Relaxed structures: amorphous Ge27As23Sb18Te32

A learned potential made each cell by melting and quenching, and DFT then relaxed it at 0 K.

A cell of the glass, with its volume free (As22Ge26Sb18Te31), relaxed in r2SCAN+rVV10:
97
Lattice="14.3902 0 0 0 14.3902 0 0 0 14.3902" pbc="T T T"
Ge 5.812 12.554 0.233
As 0 0.051 0.297
As 14.188 7.138 0.27
As 12.553 12.811 0.435
Ge 7.743 7.022 0.588
Ge 6.001 8.766 0.807
Sb 6.479 4.632 0.905
Sb 3.578 5.881 0.859
As 10.969 9.435 1.145
Ge 13.183 1.928 1.404
Ge 2.401 10.109 1.387
Sb 10.317 13.844 1.512
Te 5.754 0.447 1.554
Te 8.689 2.687 1.65
Te 7.063 10.92 1.848
Sb 3.055 14.257 2.042
Ge 3.939 8.26 2.071
As 12.94 8.252 2.096
Te 11.243 5.408 2.166
Te 0.506 3.588 2.344
Sb 9.494 7.612 2.517
Ge 0.198 10.061 2.499
Ge 13.327 12.138 2.668
Sb 11.351 1.471 3.324
Te 3.524 11.853 3.576
Te 6.932 5.233 3.664
As 0.289 13.875 3.832
Te 3.128 2.318 4.119
Te 11.224 11.467 4.08
Te 1.149 6.23 4.278
Ge 4.156 8.476 4.585
Sb 7.155 1.925 4.846
Te 8.651 13.93 4.827
As 0.412 9.997 4.987
Ge 4.983 6.177 5.146
Ge 1.503 12.212 5.21
As 12.83 0.208 5.266
Ge 12.219 6.885 5.292
Ge 3.034 4.668 5.352
Ge 12.367 9.479 5.511
As 6.186 9.606 5.502
Sb 4.733 0.709 5.845
Sb 14.036 2.499 6.085
As 5.752 12.003 6.135
Te 9.663 6.863 6.223
Sb 1.928 8.168 6.179
As 11.629 3.558 6.534
Ge 9.143 9.89 6.652
Ge 8.132 12.293 6.894
As 6.292 6.021 7.245
As 2.444 13.316 7.216
Te 8.015 3.024 7.307
Sb 10.26 1.359 7.492
Te 13.521 6.955 7.613
Ge 6.059 8.457 7.666
Te 2.199 4.713 7.859
Te 11.547 10.418 7.856
As 4.352 11.991 8.189
As 4.714 1.855 8.261
As 13.179 14.072 8.545
As 14.323 1.861 8.702
Ge 4.387 5.83 8.788
Sb 12.065 4.529 9.005
Sb 9.861 6.457 8.996
Te 7.953 9.504 9.046
Ge 0.786 12.684 8.968
Te 8.062 13.67 9.114
Ge 5.503 14.078 9.193
Ge 2.407 1.667 9.285
Te 3.965 8.382 9.3
Ge 11.995 8.239 9.477
Te 0.382 10.254 9.772
Te 10.548 2.268 10.161
Te 2.048 13.908 10.944
Te 5.121 4.58 11.013
Ge 2.692 3.415 11.126
Te 0.886 5.223 11.117
Te 12.19 13.839 11.057
Te 5.543 0.183 11.809
Te 10.749 10.483 11.777
Sb 4.524 10.835 11.774
Sb 13.407 11.35 12.088
Sb 14.317 1.265 12.247
As 6.713 12.279 12.315
Te 9.287 4.892 12.358
Sb 3.527 7.017 12.553
As 8.618 7.41 12.668
As 12.635 6.771 12.786
As 5.657 8.69 12.779
Ge 10.819 8.368 13.337
Te 1.306 8.95 13.432
Te 2.627 2.353 13.54
As 12.168 2.72 13.706
Sb 9.792 1.423 13.81
Ge 11.339 5.015 13.959
Te 3.143 12.21 14.122
Ge 1.208 4.656 14.337

A cell of the glass, with its volume free (As24Ge28Sb18Te33), relaxed in r2SCAN+rVV10:
103
Lattice="14.6326 0 0 0 14.6326 0 0 0 14.6326" pbc="T T T"
As 1.542 11.904 0.496
Te 8.497 10.368 0.76
Ge 2.267 4.89 0.923
As 9.428 0.292 1.005
Te 14.146 0.871 1.033
Te 4.782 6.007 1.043
Te 14.179 7.865 1.027
Te 12.27 11.271 1.499
Te 5.456 13.399 1.502
Sb 2.308 1.064 1.7
Ge 7.381 1.717 1.786
Te 8.607 4.163 2.057
Sb 1.773 9.147 2.242
As 8.856 13.397 2.838
Ge 6.304 4.953 2.992
Te 10.05 7.551 3.019
Ge 1.605 4.471 3.322
Te 13.599 4.986 3.252
Ge 11.132 12.672 3.418
Ge 1.601 13.018 3.383
Ge 4.096 12.399 3.529
Te 4.846 9.842 3.563
Sb 12.354 9.241 3.667
Te 11.153 1.89 3.828
Te 4.911 2.923 3.828
Te 2.711 6.888 3.835
As 7.382 10.405 3.821
As 12.69 14.429 4.246
Ge 8.715 0.776 4.347
Te 0.649 10.634 4.349
Ge 8.104 8.18 4.727
As 6.356 6.449 4.966
As 10.786 10.884 5.129
As 5.304 13.551 5.34
Sb 13.645 3.235 5.461
Sb 10.216 5.419 5.477
Ge 6.792 2.334 5.667
Te 1.554 14.232 5.798
Ge 6.895 11.73 5.867
Ge 7.702 4.694 6.155
Ge 1.974 7.174 6.423
Ge 9.587 14.404 6.489
Te 1.487 4.432 6.627
Te 13.95 7.794 6.554
As 12.075 14.157 6.631
Sb 9.83 8.029 6.797
Sb 3.135 10.465 6.898
Te 12.506 11.629 6.964
As 3.576 13.188 7.078
As 12.093 4.496 7.265
Te 4.793 1.794 7.487
As 8.652 12.326 7.472
Te 5.81 10.203 7.74
Te 4.376 5.943 8.117
Te 9.4 1.767 8.198
Ge 14.213 5.603 8.269
Ge 6.881 5.423 8.395
As 13.874 1.204 8.605
Ge 11.834 2.583 8.754
Ge 6.602 12.8 8.897
Te 8.126 7.713 9.119
Sb 14.596 9.211 9.307
Ge 6.354 0.765 9.396
As 2.542 10.084 9.499
Ge 4.344 3.591 9.699
Te 0.756 3.034 9.892
Te 11.799 7.811 9.914
As 1.162 6.88 10.113
Sb 2.214 14.092 10.143
Te 7.053 3.638 10.445
Sb 9.941 5.692 10.447
Sb 9.802 13.02 10.423
Sb 13.135 14.203 10.605
As 7.613 11.58 10.847
Sb 3.683 7.735 10.908
As 11.597 3.36 11.1
As 3.131 11.736 11.194
Te 4.391 0.846 11.28
As 8.99 0.577 11.704
Ge 13.904 3.805 11.891
Te 13.907 10.276 12.072
Te 3.602 5.043 12.15
Ge 0.023 6.202 12.173
Ge 12.806 7.831 12.323
As 0.582 14.578 12.255
Sb 11.492 1.064 12.502
Te 6.648 8.328 12.558
As 6.56 12.71 12.747
Sb 9.286 9.593 12.774
Ge 1.769 10.609 13
Te 10.839 12.29 13.009
Sb 6.216 4.856 13.301
Te 9.887 5.745 13.314
Ge 0.416 2.173 13.428
As 3.036 8.56 13.463
Ge 8.655 13.697 13.655
Te 6.238 2.077 13.928
As 11.067 7.95 14.04
Ge 1.419 6.772 14.116
As 2.69 2.821 14.218
Sb 5.916 10.519 14.281
Ge 14.075 13.056 14.288
Sb 3.246 13.791 14.378

A cell of the glass, with its volume free (As22Ge26Sb18Te31), relaxed in r2SCAN+rVV10:
97
Lattice="14.179 0 0 0 14.179 0 0 0 14.179" pbc="T T T"
Te 11.352 8.934 0.021
As 14.164 11.866 0.061
As 3.939 7.505 0.43
Ge 0.946 9.64 0.551
Sb 5.254 1.419 0.882
As 0.366 5.505 0.896
Sb 7.346 10.949 0.914
Ge 1.479 3.26 1.009
Te 11.079 13.006 0.957
Te 7.04 4.521 1.197
As 3.299 9.668 1.411
Ge 9.983 10.664 1.427
Te 3.556 13.326 1.46
Sb 10.577 5.428 1.619
As 2.544 6.076 1.893
Te 7.6 0.133 2.034
Sb 6.413 7.076 2.23
Sb 10.139 2.743 2.812
As 14.033 9.062 2.771
Te 14.124 13.638 2.966
Sb 13.108 5.798 3.131
As 4.949 1.981 3.485
Te 2.407 2.909 3.535
Sb 2.308 8.195 3.536
Te 6.465 10.312 3.628
As 10.366 13.295 3.596
Ge 6.497 3.907 3.731
As 10.751 10.848 3.748
Te 9.072 7.227 3.769
Te 12.935 2.974 3.876
Ge 0.333 11.2 4.001
Ge 2.365 0.07 4.125
Sb 6.075 13.341 4.19
As 5.021 5.678 4.478
As 8.563 3.138 4.949
Te 2.79 11.366 4.893
Ge 8.739 10.62 5.104
Ge 12.435 14.017 5.138
Ge 9.48 5.359 5.539
Te 8.297 13.118 5.993
Te 1.432 5.261 6.052
Ge 6.152 7.118 6.127
Te 13.104 11.506 6.223
Ge 13.43 3.829 6.514
Te 1.231 0.654 6.625
Ge 11.549 5.43 6.983
Te 9.249 9.045 7.024
Te 12.567 7.841 7.073
Te 5.026 2.055 7.187
Ge 1.475 12.238 7.227
Te 10.998 1.657 7.412
Te 7.601 5.356 7.638
Te 2.612 8.859 7.615
Sb 6.245 10.455 7.652
Ge 4.522 7.11 8.053
Ge 2.563 2.754 8.254
Ge 13.519 2.091 8.394
Sb 0.66 6.725 8.372
As 4.446 12.198 8.846
Ge 5.578 0.2 8.953
Te 10.623 11.366 9.005
Ge 10.684 4.95 9.3
Ge 8.045 11.624 9.259
As 7.975 14.088 9.386
Ge 6.004 3.62 9.595
As 5.779 8.616 9.615
Te 3.668 5.057 9.677
Sb 9.588 2.329 9.807
Ge 7.645 7.039 9.752
Te 13.215 4.576 9.961
Sb 1.757 10.863 10.014
Te 10.197 7.504 10.298
As 2.513 1.321 10.393
Te 0.059 13.286 10.396
As 13.728 9.492 10.823
As 4.862 1.45 10.935
As 11.536 0.941 11.157
Ge 5.189 11.685 11.199
Ge 10.885 12.647 11.318
As 7.446 10.602 11.427
Te 6.939 5.513 11.732
Ge 1.479 3.228 11.751
Ge 7.69 14.091 11.867
Sb 3.254 7.959 11.993
Ge 13.056 11.55 12.03
As 3.251 10.624 12.327
As 5.377 13.779 12.501
Sb 0.432 7.845 12.734
As 8.87 12.178 12.75
Te 8.221 2.207 12.967
Sb 9.339 6.969 13.195
Sb 2.043 13.248 13.194
Te 11.851 4.431 13.301
Te 3.456 3.812 13.566
Te 0.266 1.442 13.651
Sb 10.965 1.774 13.668
Sb 6.917 8.419 13.708

A cell of the glass, with its volume free (As24Ge28Sb18Te33), relaxed in r2SCAN+rVV10:
103
Lattice="14.6213 0 0 0 14.6213 0 0 0 14.6213" pbc="T T T"
Sb 2.57 3.694 0.059
Te 4.9 0.168 0.436
Ge 12.482 12.629 0.404
Ge 3.61 10.913 0.574
Ge 14.045 1.489 0.663
Te 6.396 10.9 0.706
Ge 7.117 13.412 0.824
Te 11.113 8.116 0.916
Te 14.381 10.899 1.117
Te 4.275 5.968 1.182
Sb 13.449 5.198 1.365
As 0.607 3.266 1.898
Sb 1.028 6.992 2.002
Ge 3.671 13.002 1.957
Te 10.255 1.29 2.259
Ge 5.815 3.71 2.251
As 7.03 7.594 2.359
Sb 12.777 14.408 2.395
Ge 12.659 9.493 2.575
Te 8.116 5.18 2.701
Ge 9.286 8.609 2.75
As 9.224 11.083 2.738
Te 3.275 9.444 2.816
As 1.618 14.156 2.789
Ge 8.154 14.383 3.064
As 2.829 1.58 3.489
As 11.5 11.359 3.688
As 14.274 8.28 3.93
As 5.222 12.853 3.851
Te 6.874 1.733 4.281
Sb 13.137 5.866 4.294
Te 1.31 5.285 4.736
Te 6.056 7.95 4.736
Ge 4.614 0.431 4.767
As 10.32 7.804 4.832
Te 1.277 12.659 4.945
As 8.099 11.054 4.98
Sb 3.662 11.117 5.067
Ge 8.811 13.368 5.279
Te 10.231 3.422 5.374
Ge 7.796 4.629 5.558
Sb 1.724 2.625 5.718
Te 4.212 3.909 5.968
Ge 8.248 7.093 5.978
Sb 10.476 10.235 5.955
Te 11.213 13.979 6.171
Ge 13.199 6.91 7.123
Ge 4.489 0.296 7.246
As 7.931 14.33 7.427
As 2.057 14.465 7.578
As 5.899 12.955 7.731
Te 13.202 1.983 7.767
Ge 10.854 3.128 7.864
Te 1.799 10.15 7.965
Te 8.211 8.756 8.063
Te 7.304 4.238 8.426
Sb 5.414 9.491 8.366
Sb 9.968 12.819 8.442
Sb 4.748 2.74 8.526
Te 0.554 5.685 8.505
Te 11.161 5.691 8.548
Sb 4.231 6.904 8.51
Te 12.5 9.254 8.511
Ge 1.776 12.532 9.109
As 13.927 12.841 9.334
Te 1.977 1.702 9.66
Sb 8.993 2.096 9.653
Ge 13.366 0.585 10.025
Ge 6.097 5.905 10.149
Sb 0.579 8.583 10.113
Ge 13.3 4.806 10.202
Ge 5.717 13.11 10.182
Ge 11.007 8.203 10.571
Te 10.806 14.581 10.615
Ge 3 7.562 10.791
As 7.979 7.446 10.87
Ge 6.188 9.236 10.932
Te 6.012 0.955 11.09
Te 3.48 12.129 11.133
Te 7.552 11.509 11.189
As 2.659 5.158 11.268
Te 9.953 4.133 11.402
Ge 13.671 11.885 11.571
Te 11.256 10.807 11.659
Sb 14.488 2.341 11.889
As 4.982 4.618 11.988
Te 12.818 6.823 12.045
Sb 3.338 1.009 12.055
As 0.837 10.351 12.166
As 4.298 8.724 12.566
As 13.154 13.802 12.999
As 1.11 5.349 13.207
Ge 5.254 6.596 13.434
As 0.697 0.133 13.624
Te 7.865 7.071 13.565
As 14.091 8.917 13.589
As 8.738 13.74 13.621
Te 12.253 2.603 13.694
Sb 9.125 4.322 14.105
Ge 1.665 7.744 14.074
Ge 9.652 1.436 14.237
Sb 10.109 11.475 14.352
Te 6.804 2.77 14.51

A cell of the glass, with its volume free (As22Ge26Sb18Te31), relaxed in r2SCAN+rVV10:
97
Lattice="14.2245 0 0 0 14.2245 0 0 0 14.2245" pbc="T T T"
Te 12.97 9.942 0.025
Te 6.964 3.636 0.128
Te 3.24 3.04 0.512
Te 4.991 9.864 0.477
Ge 11.366 12.059 0.565
Te 13.367 2.878 0.728
As 2.133 12.078 0.732
As 0.705 14.057 0.917
Sb 5.382 13.876 1.006
Ge 10.397 4.611 1.25
Te 2.101 8.295 1.431
As 8.651 8.123 1.49
As 0.567 6.187 1.745
Te 8.932 11.572 1.651
Ge 6.595 1.874 1.996
Te 9.153 1.127 2.282
Ge 2.081 1.368 2.259
Ge 4.254 4.987 2.397
Sb 0.571 10.627 2.406
As 8.584 5.915 2.524
Ge 6.496 8.961 2.483
Te 12.447 13.244 2.676
Ge 0.21 2.644 3.318
As 11.736 4.242 3.3
Te 12.334 8.333 3.316
Te 1.784 4.911 3.727
As 3.69 0.211 3.814
Te 5.506 3.118 4.042
Te 6.629 11.101 3.987
Te 5.109 7.36 4.104
Sb 10.556 6.417 4.342
Sb 10.712 11.547 4.332
Sb 9.553 3.079 4.395
As 2.352 12.357 4.385
Ge 6.996 5.686 5.116
Te 1.674 8.533 5.544
Te 11.371 1.27 5.565
Sb 9.157 13.756 5.581
Te 2.556 1.718 5.72
Ge 13.291 8.72 5.723
Sb 0.591 13.769 5.804
Ge 4.112 11.344 5.97
Ge 8.383 10.416 6.052
Te 12.804 11.261 6.278
Te 8.492 7.743 6.489
Te 13.815 3.43 6.81
Te 5.442 13.615 6.765
As 5.893 4.697 7.371
Te 10.182 4.257 7.48
Sb 3.283 5.239 7.597
As 0.197 5.82 7.623
As 12.421 7.345 7.649
Ge 8.882 1.901 7.788
Ge 1.699 9.337 8.05
Sb 6.768 9.442 8.137
As 12.346 0.162 8.312
As 3.105 11.343 8.279
As 1.35 13.016 8.282
Sb 9.267 12.839 8.393
As 10.496 10.465 8.607
Ge 2.33 1.126 9.03
Ge 13.992 1.892 9.035
Sb 6.448 2.173 9.078
Te 3.54 7.753 9.125
Sb 6.394 12.429 9.15
Ge 8.932 5.706 9.214
As 6.521 6.15 9.211
Ge 13.752 8.748 9.258
As 10.298 0.746 9.613
Ge 13.521 12.667 9.659
Ge 0.245 5.214 10.044
Ge 8.758 9.405 10.029
Te 2.689 4.064 10.206
As 10.297 7.457 10.234
As 12.334 10.55 10.267
Te 12.804 3.411 10.849
Sb 7.354 0.174 11.123
Sb 6.129 4.212 11.117
As 14.093 7.282 11.27
Te 9.079 4.088 11.371
Te 3.036 13.914 11.432
Ge 2.27 7.717 11.54
Te 2.367 10.323 11.488
Ge 13.769 13.388 11.994
Ge 9.643 6.533 12.426
As 8.61 9.929 12.458
Te 11.222 13.475 12.584
Sb 5.147 1.26 12.684
Sb 6.393 11.399 12.657
Sb 0.897 1.275 12.898
Te 3.694 6.363 13.143
Ge 0.623 11.436 13.149
Sb 7.395 7.686 13.376
Ge 1.228 4.793 13.88
Te 11.726 6.322 13.968
As 7.729 13.214 14.125
Ge 9.533 2.588 14.15

A cell of the glass, with its volume free (As24Ge28Sb18Te33), relaxed in r2SCAN+rVV10:
103
Lattice="14.6059 0 0 0 14.6059 0 0 0 14.6059" pbc="T T T"
Te 10.401 7.154 0.022
Te 9.042 10.704 0.07
Ge 14.247 2.438 0.392
Ge 3.18 11.777 0.435
Te 1.25 13.456 0.798
Sb 6.75 0.998 0.887
Ge 10.893 3.034 0.864
Te 5.169 4.344 0.9
Ge 7.688 4.982 1.008
Ge 11.347 9.51 0.967
Ge 12.101 5.4 1.411
Te 0.527 8.401 1.64
Te 1.914 2.316 1.663
Sb 1.473 5.167 1.7
As 12.558 1.633 2.027
Sb 10.009 12.88 2.079
Sb 4.67 8.633 2.21
Te 8.608 2.752 2.35
Te 7.166 13.172 2.37
As 4.05 11.218 2.681
Sb 8.668 6.799 2.795
Ge 4.194 5.603 3.04
Ge 7.267 9.228 3.103
Sb 12.947 7.374 3.217
As 12.653 3.749 3.306
As 1.74 11.152 3.548
Te 12.673 11.413 3.616
As 10.082 10.783 3.751
Sb 0.102 5.254 4.252
Te 0.23 0.317 4.365
Te 4.221 14.537 4.41
Te 10.407 0.183 4.47
Sb 6.551 5.965 4.511
Te 3.278 3.84 4.894
Ge 7 14.213 4.899
Ge 2.018 13.152 4.999
Te 2.734 7.358 5.122
Ge 12.689 13.576 5.142
Sb 10.984 3.397 5.405
Ge 1.916 9.735 5.552
Te 6.446 8.564 5.744
As 9.576 12.01 5.881
Te 11.298 6.211 5.967
As 7.118 11.941 5.975
Sb 5.077 2.154 6.202
Te 7.649 4.169 6.364
As 14.221 9.506 6.401
Te 13.236 2.502 6.794
Te 3.458 10.748 7.437
As 1.947 12.856 7.447
As 12.408 12.973 7.484
Ge 9.367 5.863 7.738
Ge 8.31 8.207 7.72
Ge 14.426 11.639 7.678
Te 10.051 10.172 7.754
As 0.083 7.59 7.879
Te 9.212 0.604 8.044
Sb 2.783 7.151 8.149
Te 1.747 4.531 8.27
Ge 3.971 3.139 8.546
Sb 7.507 12.854 8.51
Ge 12.615 0.641 8.675
Te 4.871 13.979 8.739
Te 5.765 5.068 8.919
Te 0.726 0.843 9.381
Sb 10.375 3.599 9.576
As 6.717 8.504 9.655
Te 13.137 4.508 9.967
Ge 14.015 8.581 10.01
Te 11.446 8.025 10.081
Te 14.531 11.122 10.241
Ge 4.606 1.459 10.332
Ge 9.592 0.012 10.581
As 7.311 10.695 10.645
As 6.963 2.178 10.651
As 2.708 7.944 11.034
Ge 2.922 10.504 11.113
Ge 0.013 2.594 11.211
Te 10.942 12.51 11.18
As 11.104 1.751 11.41
Ge 9.387 5.37 11.404
As 7.642 7.177 11.547
Sb 5.398 5.632 11.667
As 7.411 14.561 11.708
As 0.425 7.358 11.891
Ge 9.559 10.272 11.917
Ge 5.328 10.536 12.112
Te 2.115 3.837 12.21
Sb 11.844 6.199 12.199
Sb 1.314 14.103 12.583
As 6.227 3.315 12.692
Sb 3.464 1.442 12.873
As 13.787 1.072 12.979
Ge 8.415 4.173 13.318
Ge 9.824 2.183 13.451
As 2.424 9.968 13.536
Te 12.743 10.638 13.545
Te 5.033 12.836 13.495
Sb 3.533 7.379 13.623
Ge 0.148 9.066 13.732
As 8.631 0.103 13.833
Te 5.983 8.673 14.211
As 14.03 4.877 14.532
